Relaxed point defects in CdZnSe2 (I-42d)

Each is one defect in a periodic cell, named by the atoms that it adds and removes. Nearby atoms may have rearranged, and its site needn't be the most stable one. Unless it was free, the lattice is the bulk crystal's, which may come from another functional.

Zn in place of one Se atom (Cd12Se23Zn13, charge -4), relaxed in r2SCAN:
48
Lattice="2.9613 -8.8838 -5.8334 2.9613 8.8838 -5.8334 8.8838 -2.9613 5.8334" pbc="T T T"
Cd 5.959 2.521 -8.983
Cd 5.933 -2.771 -8.909
Zn 8.921 -0.005 -8.643
Se 4.397 -4.462 -7.541
Se 7.441 -1.405 -7.195
Se 4.336 1.231 -7.171
Zn 5.508 -6.299 -6.287
Zn 5.918 -0.06 -5.819
Zn 11.991 0.031 -5.656
Cd 3.363 -8.031 -5.584
Cd 8.78 -3.123 -5.62
Se 13.257 -4.217 -4.548
Se 6.982 -4.698 -4.424
Se 4.591 -1.543 -4.365
Se 7.307 1.458 -4.431
Se 4.608 4.47 -4.41
Se 10.563 -1.52 -4.339
Zn 5.24 -7.131 -4.09
Zn 6.016 2.994 -3.023
Cd 8.741 -5.995 -2.928
Zn 5.875 -3.107 -2.916
Zn 11.865 -3.06 -2.914
Cd 2.899 -0.07 -2.921
Cd 8.901 -0.038 -2.904
Se 4.524 1.641 -1.676
Se 10.35 -10.126 -1.498
Se 10.317 -4.355 -1.489
Se 4.327 -4.342 -1.493
Se 7.345 -1.689 -1.49
Se 7.396 4.313 -1.464
Se 10.343 1.68 -1.443
Se 1.384 -1.48 -1.296
Se 7.518 -7.632 -1.247
Cd 5.931 -5.876 -0.088
Zn 2.962 -2.919 -0.07
Cd 11.815 -6.005 0.004
Zn 8.869 -2.975 -0.048
Cd 5.785 -0.034 -0.034
Cd 11.806 0.01 0.032
Zn 8.918 3.07 0.035
Se 7.471 1.536 1.339
Se 7.594 -4.453 1.448
Se 4.301 -1.579 1.506
Se 10.121 -1.477 1.453
Se 10.248 -7.336 1.642
Zn 8.75 0.087 2.824
Cd 5.986 -2.971 2.931
Zn 8.941 -5.823 3.023

Zn in place of one Se atom (Cd12Se23Zn13, charge -1, atomic moments summing to 0.5 μB), relaxed in r2SCAN:
48
Lattice="2.9613 -8.8838 -5.8334 2.9613 8.8838 -5.8334 8.8838 -2.9613 5.8334" pbc="T T T"
Cd 5.921 -2.857 -8.85
Cd 6.51 2.354 -8.46
Zn 8.565 0.407 -8.274
Se 4.428 -4.528 -7.426
Se 7.373 -1.404 -7.157
Se 4.407 1.244 -7.231
Zn 5.879 -5.998 -6.109
Zn 5.851 -0.085 -5.759
Cd 8.891 -3.054 -5.736
Zn 11.975 -0.006 -5.687
Zn 4.914 -7.594 -4.633
Se 13.157 -4.366 -4.48
Se 7.153 -4.54 -4.414
Se 7.279 1.458 -4.432
Se 4.619 4.499 -4.427
Se 4.55 -1.558 -4.336
Se 10.542 -1.519 -4.333
Cd 2.909 0.002 -2.956
Zn 5.987 3 -3.042
Cd 8.829 -5.953 -2.933
Zn 5.906 -3.036 -2.914
Zn 11.838 -3.039 -2.892
Cd 8.862 -0.036 -2.904
Se 4.518 1.658 -1.661
Se 10.289 -10.112 -1.578
Se 1.427 -1.64 -1.528
Se 10.357 1.658 -1.512
Se 7.408 4.342 -1.545
Se 4.429 -4.259 -1.385
Se 10.339 -4.345 -1.427
Se 7.348 -1.663 -1.447
Se 7.51 -7.53 -1.254
Cd 11.889 -11.636 -0.103
Zn 8.884 3.016 -0.073
Zn 8.86 -2.972 -0.005
Zn 2.933 -2.829 -0.02
Cd 5.818 0.018 -0.026
Cd 11.856 0.041 -0.033
Cd 11.785 -6.05 0.06
Cd 5.995 -5.819 0.076
Se 10.177 -1.438 1.408
Se 7.518 1.531 1.355
Se 3.994 -1.174 1.492
Se 7.587 -4.366 1.564
Se 10.434 -7.637 1.668
Zn 8.979 -6.024 2.839
Cd 5.758 -2.766 2.804
Zn 8.841 0.075 2.825

Zn in place of one Se atom (Cd12Se23Zn13, charge -3, atomic moments summing to 0.5 μB), relaxed in r2SCAN:
48
Lattice="2.9613 -8.8838 -5.8334 2.9613 8.8838 -5.8334 8.8838 -2.9613 5.8334" pbc="T T T"
Cd 5.955 2.43 -8.952
Cd 5.926 -2.782 -8.902
Zn 8.949 0.052 -8.561
Se 4.397 -4.478 -7.533
Se 7.439 -1.382 -7.212
Se 4.322 1.217 -7.157
Zn 5.537 -6.313 -6.317
Zn 5.911 -0.065 -5.81
Cd 8.792 -3.092 -5.66
Zn 12.001 0.021 -5.652
Cd 3.32 -8.023 -5.589
Se 13.239 -4.245 -4.544
Se 7.029 -4.657 -4.429
Se 4.588 -1.558 -4.367
Se 7.301 1.453 -4.429
Se 4.616 4.478 -4.411
Se 10.556 -1.526 -4.338
Zn 5.278 -7.128 -4.123
Zn 6.011 2.993 -3.025
Cd 8.75 -5.984 -2.927
Zn 5.882 -3.103 -2.912
Zn 11.859 -3.07 -2.912
Cd 2.898 -0.081 -2.936
Cd 8.9 -0.033 -2.904
Se 4.526 1.622 -1.694
Se 10.33 -10.125 -1.515
Se 4.324 -4.363 -1.509
Se 10.316 -4.358 -1.473
Se 7.348 -1.685 -1.484
Se 10.352 1.674 -1.453
Se 7.39 4.32 -1.472
Se 1.38 -1.476 -1.303
Se 7.539 -7.6 -1.22
Cd 5.921 -5.866 -0.069
Zn 2.963 -2.918 -0.083
Cd 11.809 -6.022 0.013
Zn 8.861 -2.977 -0.033
Cd 5.801 -0.021 -0.035
Cd 11.809 0.019 0.043
Zn 8.912 3.057 0.013
Se 7.474 1.539 1.341
Se 7.58 -4.446 1.465
Se 4.258 -1.519 1.488
Se 10.126 -1.477 1.452
Se 10.279 -7.379 1.667
Zn 8.751 0.083 2.82
Cd 5.942 -2.944 2.905
Zn 8.948 -5.832 3.01

Se in place of one Zn atom (Cd24Se49Zn23, charge +2), relaxed in r2SCAN:
96
Lattice="-8.8838 -8.8838 -5.8334 8.8838 -8.8838 -5.8334 5.9225 -5.9225 11.6668" pbc="T T T"
Se 1.655 -16.292 -10.234
Cd 0.088 -14.719 -8.837
Se 1.554 -19.153 -7.38
Se -4.45 -13.146 -7.301
Se 1.494 -13.134 -7.288
Cd 3.043 -14.738 -5.906
Zn 5.924 -11.86 -5.856
Se 0.009 -17.771 -5.83
Cd -3.019 -14.733 -5.775
Zn -5.929 -11.831 -5.838
Zn 0.013 -11.821 -5.828
Cd 2.969 -8.892 -5.834
Se 4.638 -19.249 -4.386
Se -1.3 -13.315 -4.378
Se 4.623 -13.314 -4.357
Se -4.606 -10.369 -4.372
Se 1.315 -10.35 -4.371
Se 7.245 -10.367 -4.399
Se -1.306 -7.404 -4.384
Se 4.617 -7.394 -4.366
Se 1.391 -16.23 -4.291
Cd 8.82 -11.934 -3
Zn 5.852 -8.971 -2.983
Zn -5.838 -8.799 -2.982
Zn 5.932 -14.825 -2.931
Cd -2.949 -11.823 -2.903
Cd 2.941 -11.844 -2.932
Zn -0.008 -8.876 -2.917
Cd -2.932 -5.909 -2.939
Cd 2.948 -5.925 -2.908
Cd 3.055 -17.85 -2.833
Zn -0.073 -14.742 -2.844
Se 7.351 -7.505 -1.55
Se 4.453 -22.04 -1.468
Se 4.451 -16.108 -1.453
Se 1.491 -13.5 -1.456
Se 7.409 -13.516 -1.45
Se -1.471 -10.193 -1.456
Se 4.43 -10.197 -1.451
Se -4.417 -7.567 -1.457
Se 1.48 -7.575 -1.462
Se -1.47 -4.277 -1.457
Se -1.474 -16.127 -1.432
Cd 5.854 -11.917 -0.062
Zn 2.99 -20.751 0.003
Cd 5.942 -17.767 -0.005
Zn 2.961 -14.817 0.013
Zn 8.898 -14.84 -0.003
Cd -0.005 -11.842 0.007
Zn -2.931 -8.876 0.001
Zn 2.929 -8.887 0
Cd 0.003 -5.93 -0.012
Se 4.26 -7.403 1.444
Se 1.669 -4.45 1.447
Se 4.268 -19.241 1.453
Se 1.658 -16.286 1.469
Se 7.576 -16.289 1.459
Se -1.639 -13.33 1.455
Se 4.268 -13.339 1.478
Se 10.209 -13.347 1.454
Se 1.648 -10.37 1.457
Se -1.635 -7.404 1.459
Se 7.508 -10.428 1.552
Zn 2.972 -17.758 2.924
Zn 8.912 -17.758 2.896
Cd 0.005 -14.803 2.92
Cd 5.93 -14.823 2.922
Cd 11.871 -14.829 2.935
Zn -2.934 -11.855 2.919
Zn 2.943 -11.846 2.917
Cd 0.007 -8.888 2.917
Zn 2.952 -5.926 2.924
Zn 8.981 -11.919 2.98
Cd 5.832 -8.812 3.005
Se 4.445 -16.458 4.385
Se 10.368 -16.453 4.377
Se 1.48 -13.158 4.378
Se 7.412 -13.156 4.369
Se 4.44 -10.556 4.381
Se -1.476 -10.529 4.373
Se 10.37 -10.532 4.407
Se 1.493 -7.245 4.372
Se 4.463 -4.62 4.353
Cd -2.948 -14.812 5.795
Cd 2.968 -14.796 5.827
Zn 0.019 -11.827 5.821
Zn 5.939 -11.85 5.84
Cd 2.968 -8.885 5.84
Cd 8.887 -8.888 5.883
Zn 5.918 -5.917 5.853
Cd 3.04 -3.04 5.899
Se 1.325 -10.369 7.29
Se 7.231 -10.37 7.3
Se 4.614 -7.408 7.289
Zn 5.921 -8.884 8.75
Se 7.41 -7.577 10.198

Se in place of one Cd atom (Cd23Se49Zn24, charge +2), relaxed in r2SCAN:
96
Lattice="-8.8838 -8.8838 -5.8334 8.8838 -8.8838 -5.8334 5.9225 -5.9225 11.6668" pbc="T T T"
Se 1.623 -16.315 -10.249
Cd -0.067 -14.76 -8.707
Se 1.475 -19.085 -7.267
Se 1.49 -13.168 -7.298
Se -4.463 -13.131 -7.292
Zn 5.892 -11.881 -5.921
Zn 0 -17.762 -5.801
Cd -2.975 -14.787 -5.802
Cd 2.976 -14.792 -5.817
Zn 0.003 -11.847 -5.83
Se -8.866 -8.883 -5.827
Cd -2.912 -8.882 -5.829
Cd 2.923 -8.885 -5.833
Zn -5.861 -11.886 -5.729
Se 4.608 -19.266 -4.355
Se 1.329 -16.278 -4.376
Se -1.301 -13.328 -4.379
Se 4.646 -13.286 -4.371
Se -4.573 -10.354 -4.362
Se 1.312 -10.376 -4.372
Se 7.269 -10.347 -4.403
Se -1.286 -7.398 -4.369
Se 4.589 -7.404 -4.376
Cd 2.972 -17.751 -2.913
Zn 0.013 -14.803 -2.919
Zn 5.93 -14.804 -2.92
Cd -2.92 -11.861 -2.893
Cd 8.953 -11.895 -2.872
Cd 2.954 -11.842 -2.914
Zn -5.89 -8.971 -2.866
Zn 0.006 -8.893 -2.914
Zn 5.894 -8.803 -2.884
Cd -2.956 -5.955 -2.933
Cd 2.943 -5.919 -2.895
Se -1.46 -16.127 -1.466
Se 4.444 -16.102 -1.463
Se 1.487 -13.495 -1.46
Se 7.406 -13.485 -1.463
Se -1.474 -10.194 -1.452
Se 4.473 -10.199 -1.483
Se -4.461 -7.574 -1.463
Se 1.495 -7.588 -1.462
Se -1.469 -4.294 -1.466
Se 4.452 -22.047 -1.438
Se 7.405 -7.563 -1.438
Cd 0.019 -17.767 -0.015
Cd 5.927 -17.727 -0.006
Zn -2.941 -14.82 -0.025
Zn 2.97 -14.793 0.001
Zn 8.897 -14.807 -0.01
Cd 0.031 -11.83 -0.015
Cd 5.932 -11.841 0.009
Zn -2.96 -8.899 0.001
Zn 2.986 -8.884 -0.007
Cd 0.005 -5.964 -0.005
Se -1.637 -13.332 1.438
Se 4.275 -19.215 1.455
Se 1.65 -16.286 1.461
Se 7.574 -16.268 1.453
Se 4.285 -13.325 1.455
Se 10.204 -13.323 1.466
Se 1.672 -10.363 1.452
Se 7.577 -10.363 1.467
Se -1.665 -7.407 1.453
Se 4.286 -7.407 1.457
Se 1.653 -4.477 1.459
Zn 8.858 -17.768 2.895
Zn 2.96 -17.738 2.936
Cd 11.81 -14.861 2.876
Cd 5.928 -14.793 2.919
Cd 0.05 -14.743 2.874
Zn -2.881 -11.82 2.874
Zn 2.996 -11.832 2.9
Zn 8.881 -11.848 2.919
Cd 0.027 -8.864 2.879
Cd 5.928 -8.883 2.921
Zn 2.987 -5.945 2.937
Se 4.459 -16.456 4.372
Se 10.337 -16.455 4.369
Se 1.517 -13.158 4.378
Se 7.405 -13.14 4.381
Se 10.397 -10.552 4.365
Se -1.481 -10.502 4.361
Se 4.45 -10.527 4.384
Se 1.487 -7.241 4.377
Se 4.457 -4.613 4.373
Zn 0.042 -11.791 5.732
Zn 5.93 -11.833 5.837
Cd 2.944 -8.91 5.819
Cd 2.982 -2.986 5.843
Zn 11.801 -11.806 5.907
Se 1.287 -10.402 7.302
Se 7.253 -10.336 7.305
Se 4.608 -7.405 7.273
Zn 5.861 -8.907 8.712
Se 7.408 -7.552 10.249

One Cd vacancy (Cd23Se48Zn24, charge -2), relaxed in r2SCAN:
95
Lattice="-8.8838 -8.8838 -5.8334 8.8838 -8.8838 -5.8334 5.9225 -5.9225 11.6668" pbc="T T T"
Se 1.544 -16.434 -10.371
Cd 0.077 -14.913 -8.877
Se 1.484 -19.082 -7.324
Se -4.447 -13.156 -7.298
Se 1.454 -13.182 -7.326
Zn 0.006 -17.769 -5.881
Cd 2.963 -14.8 -5.859
Zn -0.006 -11.865 -5.857
Zn 5.98 -11.769 -5.757
Cd 2.999 -8.894 -5.839
Se 7.343 -10.227 -4.532
Se 4.608 -19.254 -4.373
Se 1.313 -16.289 -4.388
Se -1.322 -13.335 -4.38
Se 4.606 -13.327 -4.384
Se -4.633 -10.372 -4.391
Se 1.308 -10.371 -4.392
Se -1.323 -7.406 -4.386
Se 4.623 -7.403 -4.385
Cd 8.807 -11.748 -3.034
Zn 5.99 -8.973 -3.007
Zn -5.988 -8.8 -3.003
Cd 2.958 -17.775 -2.924
Zn -0.002 -14.814 -2.924
Zn 5.916 -14.797 -2.911
Cd 2.963 -11.852 -2.923
Cd -2.99 -11.838 -2.94
Zn -0.008 -8.886 -2.925
Cd -2.962 -5.904 -2.899
Cd 2.98 -5.934 -2.939
Se -1.482 -16.12 -1.455
Se 4.439 -16.124 -1.452
Se 1.474 -13.493 -1.455
Se 7.429 -13.48 -1.483
Se -1.483 -10.205 -1.461
Se 4.448 -10.202 -1.477
Se -4.45 -7.579 -1.474
Se 1.472 -7.571 -1.461
Se 7.405 -7.582 -1.496
Se -1.488 -4.262 -1.453
Se 4.581 -22.142 -1.302
Zn 3.03 -20.785 -0.08
Zn 2.882 -2.909 -0.091
Cd 5.919 -17.798 0.013
Zn 2.952 -14.819 0.012
Zn 8.896 -14.793 -0.002
Cd -0.03 -11.867 0.032
Cd 5.931 -11.852 -0.025
Cd 11.823 -11.83 -0.011
Zn -2.977 -8.885 -0.004
Zn 2.967 -8.895 -0.018
Cd -0.001 -5.894 0.002
Cd 5.932 -5.941 -0.048
Se 7.573 -10.36 1.443
Se 4.27 -19.267 1.46
Se 1.62 -16.262 1.484
Se 7.576 -16.288 1.452
Se -1.666 -13.326 1.493
Se 4.278 -13.321 1.454
Se 10.221 -13.342 1.477
Se 1.649 -10.364 1.452
Se -1.651 -7.4 1.456
Se 4.273 -7.405 1.451
Se 1.648 -4.427 1.459
Zn 2.954 -17.783 2.89
Zn 8.898 -17.768 2.937
Cd 5.926 -14.814 2.914
Zn 2.942 -11.859 2.929
Zn 8.893 -11.842 2.902
Cd -0.016 -8.895 2.933
Cd 5.921 -8.887 2.914
Zn 2.95 -5.907 2.903
Cd -0.111 -14.887 3.035
Cd 11.949 -14.723 3.027
Zn -3.057 -11.897 3.005
Se 4.43 -16.454 4.368
Se 10.386 -16.456 4.365
Se 1.458 -13.158 4.367
Se 7.411 -13.164 4.37
Se -1.48 -10.543 4.384
Se 4.436 -10.533 4.375
Se 10.359 -10.53 4.375
Se 1.487 -7.239 4.372
Se 4.442 -4.614 4.379
Cd 2.924 -14.806 5.826
Zn 5.932 -11.845 5.832
Zn -0.062 -11.917 5.912
Cd 2.969 -8.87 5.874
Cd 8.89 -8.889 5.852
Zn 5.918 -5.921 5.861
Se 1.302 -10.368 7.291
Se 7.228 -10.365 7.301
Se 4.619 -7.401 7.32
Zn 6.008 -8.828 8.828
Se 7.252 -7.471 10.361
